Relaxed structures: P42/mnm ZnF2(100) on P4/nmm LaOBr(001)

6 cells of ZnF2(100) on 5 of LaOBr(001), with [001] along [120]; the film is strained by −1.1% and −1.4% in the plane and +1.8% along its normal. The learned potential PET-MAD placed the film on the substrate, for up to three pairs of terminations. DFT then relaxed up to 6 Å on each side of the interface, with the rest of the substrate held and the rest of the film rigid, and the same atoms of each slab alone.

The interface (30 Br, 96 F, 30 La, 30 O and 48 Zn atoms), relaxed in r2SCAN+rVV10:
234
Lattice="4.1433 8.2866 0 -8.2866 4.1433 0 0 0 53.76" pbc="T T F"
Br -6.216 4.146 6.737
Br -2.073 4.146 6.737
Br 2.07 4.146 6.737
Br -2.073 8.29 6.737
Br 2.07 8.29 6.737
La -4.14 2.072 8.325
La 0.003 2.072 8.325
La -4.14 6.215 8.325
La 0.003 6.215 8.325
La -4.14 10.358 8.325
O -2.067 2.072 9.52
O -8.28 4.145 9.522
O -4.136 4.145 9.522
O 0.007 4.145 9.522
O -6.21 6.216 9.52
O -2.067 6.216 9.52
O 2.076 6.216 9.52
O -4.136 8.289 9.522
O 0.007 8.289 9.522
O -2.067 10.359 9.52
La -6.214 4.146 10.723
La -2.071 4.146 10.723
La 2.073 4.146 10.723
La -2.07 8.289 10.723
La 2.073 8.289 10.723
Br -4.143 2.072 12.215
Br 0 2.072 12.215
Br -4.143 6.215 12.215
Br 0 6.215 12.215
Br -4.143 10.358 12.215
Br -6.215 4.143 14.24
Br -2.072 4.143 14.24
Br 2.072 4.143 14.24
Br -2.072 8.287 14.24
Br 2.072 8.287 14.24
La -4.143 2.072 15.733
La 0 2.072 15.733
La -4.143 6.215 15.733
La 0 6.215 15.733
La -4.143 10.358 15.733
O 0 0 16.928
O -2.072 2.072 16.928
O -4.143 4.143 16.928
O 0 4.143 16.928
O -6.215 6.215 16.928
O -2.072 6.215 16.928
O 2.072 6.215 16.928
O -4.143 8.287 16.928
O 0 8.287 16.928
O -2.072 10.358 16.928
La -6.215 4.143 18.122
La -2.072 4.143 18.122
La 2.072 4.143 18.122
La -2.072 8.287 18.122
La 2.072 8.287 18.122
Br -4.143 2.072 19.616
Br 0 2.072 19.616
Br -4.143 6.215 19.616
Br 0 6.215 19.616
Br -4.143 10.358 19.616
Br -6.215 4.143 21.641
Br -2.072 4.143 21.641
Br 2.072 4.143 21.641
Br -2.072 8.287 21.641
Br 2.072 8.287 21.641
La -0.014 2.056 23.122
La -4.157 6.231 23.101
La -0.001 6.22 23.13
La -0.016 10.341 23.146
La -4.125 10.368 23.167
O -0.02 4.128 24.254
O -4.155 4.159 24.345
O -6.221 6.245 24.319
O -2.11 6.217 24.314
O 2.067 6.231 24.344
O -4.133 8.281 24.31
O -2.036 10.339 24.346
O -0.002 0.017 24.363
O -2.094 2.045 24.362
O -0.001 8.275 24.387
La -2.092 4.116 25.473
La -6.212 4.198 25.537
La 2.048 4.166 25.491
La -2.064 8.234 25.541
La 2.065 8.28 25.607
Br -0.134 5.918 26.884
Br -3.924 10.307 26.857
Br -4.178 2.132 27.232
Br -0.013 2.3 27.198
Br -4.355 6.625 27.262
F -6.09 4.302 27.881
F 1.357 8.004 27.889
F -2.514 4.459 28.034
F 2.245 5.009 28.411
F -1.701 7.768 28.379
F 3.608 8.189 28.849
Zn -1.532 5.821 29.082
Zn 0.001 8.353 29.201
Zn -4.601 10.438 29.213
Zn -2.836 2.965 29.271
Zn -5.534 7.583 29.346
Zn -7.13 4.725 29.394
F -4.077 8.683 30.12
F -1.338 3.913 30.167
F -5.643 5.857 30.183
F -0.017 6.545 30.151
F 1.366 9.51 30.173
F -2.819 11.182 30.205
F -4.195 3.534 30.593
F -2.844 6.237 30.557
F -1.223 8.968 30.733
F 0.05 1.413 30.837
F 1.428 4.083 30.781
F 2.702 6.843 30.848
Zn -0.169 3.208 31.646
Zn -4.304 5.279 31.631
Zn -2.843 8.038 31.559
Zn 2.605 8.713 31.603
Zn -1.531 10.761 31.618
Zn 1.175 5.919 31.664
F -1.707 2.229 32.543
F -5.822 4.294 32.528
F -4.428 7.083 32.496
F 1.05 7.784 32.529
F -0.311 4.981 32.578
F -3.033 9.77 32.587
F -3.054 4.639 33.039
F -1.668 7.374 33.035
F 1.076 2.573 33.109
F 2.437 5.332 33.116
F 3.842 8.087 33.074
F -0.304 10.184 33.075
Zn -2.925 2.842 34
Zn -7.068 4.913 34
Zn -1.544 5.604 34
Zn -5.687 7.676 34
Zn -0.163 8.366 34
Zn -4.306 10.438 34
F -1.43 3.824 34.957
F -5.574 5.895 34.957
F -0.049 6.586 34.957
F -4.193 8.658 34.957
F 1.332 9.348 34.957
F -2.812 11.42 34.957
F -0.05 1.407 35.426
F -4.193 3.479 35.426
F 1.331 4.17 35.426
F -2.812 6.241 35.426
F 2.712 6.932 35.426
F -1.431 9.004 35.426
Zn -0.162 3.186 36.384
Zn -4.305 5.257 36.384
Zn 1.219 5.948 36.384
Zn -2.924 8.02 36.384
Zn 2.6 8.71 36.384
Zn -1.543 10.782 36.384
F -1.654 2.201 37.345
F -5.797 4.273 37.345
F -0.273 4.963 37.345
F -4.416 7.035 37.345
F 1.108 7.726 37.345
F -3.035 9.797 37.345
F 1.109 2.546 37.806
F -3.034 4.618 37.806
F 2.49 5.309 37.806
F -1.653 7.38 37.806
F 3.871 8.071 37.806
F -0.272 10.142 37.806
Zn -2.925 2.842 38.767
Zn -7.068 4.913 38.767
Zn -1.544 5.604 38.767
Zn -5.687 7.676 38.767
Zn -0.163 8.366 38.767
Zn -4.306 10.438 38.767
F -1.43 3.824 39.725
F -5.574 5.895 39.725
F -0.049 6.586 39.725
F -4.193 8.658 39.725
F 1.332 9.348 39.725
F -2.812 11.42 39.725
F -0.05 1.407 40.193
F -4.193 3.479 40.193
F 1.331 4.17 40.193
F -2.812 6.241 40.193
F 2.712 6.932 40.193
F -1.431 9.004 40.193
Zn -0.162 3.186 41.151
Zn -4.305 5.257 41.151
Zn 1.219 5.948 41.151
Zn -2.924 8.02 41.151
Zn 2.6 8.71 41.151
Zn -1.543 10.782 41.151
F -1.687 2.222 42.069
F -5.831 4.293 42.069
F -0.306 4.984 42.069
F -4.45 7.056 42.069
F 1.075 7.746 42.069
F -3.068 9.818 42.069
F 1.07 2.572 42.626
F -3.074 4.644 42.626
F 2.451 5.334 42.626
F -1.692 7.406 42.626
F 3.832 8.097 42.626
F -0.311 10.168 42.626
Zn -2.915 2.839 43.539
Zn -7.059 4.91 43.539
Zn -1.534 5.601 43.539
Zn -5.678 7.673 43.539
Zn -0.153 8.363 43.539
Zn -4.297 10.435 43.539
F -1.344 3.779 44.419
F -5.487 5.85 44.419
F 0.037 6.541 44.419
F -4.106 8.613 44.419
F 1.418 9.303 44.419
F -2.725 11.375 44.419
F 0.082 1.338 45.076
F -4.061 3.41 45.076
F 1.464 4.1 45.076
F -2.68 6.172 45.076
F 2.845 6.862 45.076
F -1.299 8.934 45.076
Zn -0.186 3.199 45.948
Zn -4.329 5.271 45.948
Zn 1.195 5.961 45.948
Zn -2.948 8.033 45.948
Zn 2.576 8.723 45.948
Zn -1.567 10.795 45.948
F -1.41 2.085 46.933
F -5.553 4.156 46.933
F -0.029 4.847 46.933
F -4.172 6.918 46.933
F 1.353 7.609 46.933
F -2.791 9.681 46.933

The strained slab of P42/mnm ZnF2(100) alone (96 F and 48 Zn atoms), relaxed in r2SCAN+rVV10:
144
Lattice="4.1433 8.2866 0 -8.2866 4.1433 0 0 0 32" pbc="T T F"
F -2.83 4.508 6.663
F -6.973 6.58 6.662
F -1.449 7.271 6.662
F -5.592 9.342 6.662
F -0.069 10.033 6.662
F -4.211 12.104 6.662
Zn -2.988 2.861 7.646
Zn -7.131 4.933 7.646
Zn -1.607 5.623 7.646
Zn -5.75 7.695 7.646
Zn -0.226 8.386 7.646
Zn -4.369 10.457 7.646
F -1.317 3.751 8.495
F -5.46 5.823 8.495
F 0.065 6.514 8.495
F -4.079 8.585 8.495
F 1.446 9.275 8.496
F -2.698 11.347 8.495
F 0.011 1.361 9.171
F -4.132 3.433 9.171
F 1.392 4.123 9.171
F -2.751 6.195 9.171
F 2.773 6.885 9.171
F -1.37 8.957 9.171
Zn -0.188 3.187 10.043
Zn -4.332 5.259 10.043
Zn 1.193 5.949 10.043
Zn -2.95 8.021 10.043
Zn 2.574 8.711 10.043
Zn -1.569 10.783 10.043
F -1.73 2.232 10.951
F -5.873 4.303 10.951
F -0.349 4.994 10.951
F -4.492 7.065 10.951
F 1.032 7.756 10.951
F -3.111 9.828 10.951
F 1.036 2.574 11.511
F -3.107 4.645 11.511
F 2.417 5.336 11.511
F -1.726 7.407 11.511
F 3.799 8.098 11.511
F -0.345 10.17 11.511
Zn -2.956 2.843 12.424
Zn -7.099 4.915 12.424
Zn -1.575 5.605 12.424
Zn -5.718 7.677 12.424
Zn -0.194 8.368 12.424
Zn -4.337 10.439 12.424
F -1.461 3.825 13.381
F -5.605 5.897 13.381
F -0.08 6.588 13.381
F -4.223 8.659 13.381
F 1.301 9.35 13.381
F -2.842 11.421 13.381
F -0.081 1.409 13.85
F -4.224 3.481 13.85
F 1.301 4.171 13.85
F -2.843 6.243 13.85
F 2.682 6.933 13.85
F -1.462 9.005 13.85
Zn -0.193 3.187 14.808
Zn -4.336 5.259 14.808
Zn 1.188 5.949 14.808
Zn -2.955 8.021 14.808
Zn 2.57 8.712 14.808
Zn -1.574 10.783 14.808
F -1.685 2.203 15.769
F -5.828 4.274 15.769
F -0.304 4.965 15.769
F -4.447 7.037 15.769
F 1.077 7.727 15.769
F -3.066 9.799 15.769
F 1.078 2.548 16.231
F -3.065 4.62 16.231
F 2.459 5.31 16.231
F -1.684 7.382 16.231
F 3.84 8.072 16.231
F -0.303 10.144 16.231
Zn -2.956 2.843 17.192
Zn -7.099 4.915 17.192
Zn -1.575 5.605 17.192
Zn -5.718 7.677 17.192
Zn -0.194 8.368 17.192
Zn -4.337 10.439 17.192
F -1.461 3.825 18.149
F -5.605 5.897 18.149
F -0.08 6.588 18.149
F -4.223 8.659 18.149
F 1.301 9.35 18.149
F -2.842 11.421 18.149
F -0.081 1.409 18.618
F -4.224 3.481 18.618
F 1.301 4.171 18.618
F -2.843 6.243 18.618
F 2.682 6.933 18.618
F -1.462 9.005 18.618
Zn -0.193 3.187 19.576
Zn -4.336 5.259 19.576
Zn 1.188 5.949 19.576
Zn -2.955 8.021 19.576
Zn 2.57 8.712 19.576
Zn -1.574 10.783 19.576
F -1.718 2.223 20.493
F -5.861 4.295 20.493
F -0.337 4.986 20.493
F -4.48 7.057 20.493
F 1.044 7.748 20.493
F -3.099 9.819 20.493
F 1.039 2.574 21.05
F -3.104 4.646 21.05
F 2.42 5.336 21.05
F -1.723 7.408 21.05
F 3.801 8.098 21.05
F -0.342 10.17 21.05
Zn -2.946 2.84 21.963
Zn -7.09 4.912 21.963
Zn -1.565 5.603 21.963
Zn -5.708 7.674 21.963
Zn -0.184 8.365 21.963
Zn -4.327 10.437 21.963
F -1.375 3.78 22.843
F -5.518 5.852 22.843
F 0.006 6.543 22.843
F -4.137 8.614 22.843
F 1.387 9.305 22.843
F -2.756 11.376 22.843
F 0.052 1.339 23.5
F -4.092 3.411 23.5
F 1.433 4.102 23.5
F -2.711 6.173 23.5
F 2.814 6.864 23.5
F -1.329 8.936 23.5
Zn -0.217 3.2 24.372
Zn -4.36 5.272 24.372
Zn 1.164 5.963 24.372
Zn -2.979 8.034 24.372
Zn 2.545 8.725 24.372
Zn -1.598 10.796 24.372
F -1.44 2.086 25.357
F -5.584 4.158 25.357
F -0.059 4.848 25.357
F -4.203 6.92 25.357
F 1.322 7.611 25.357
F -2.822 9.682 25.357
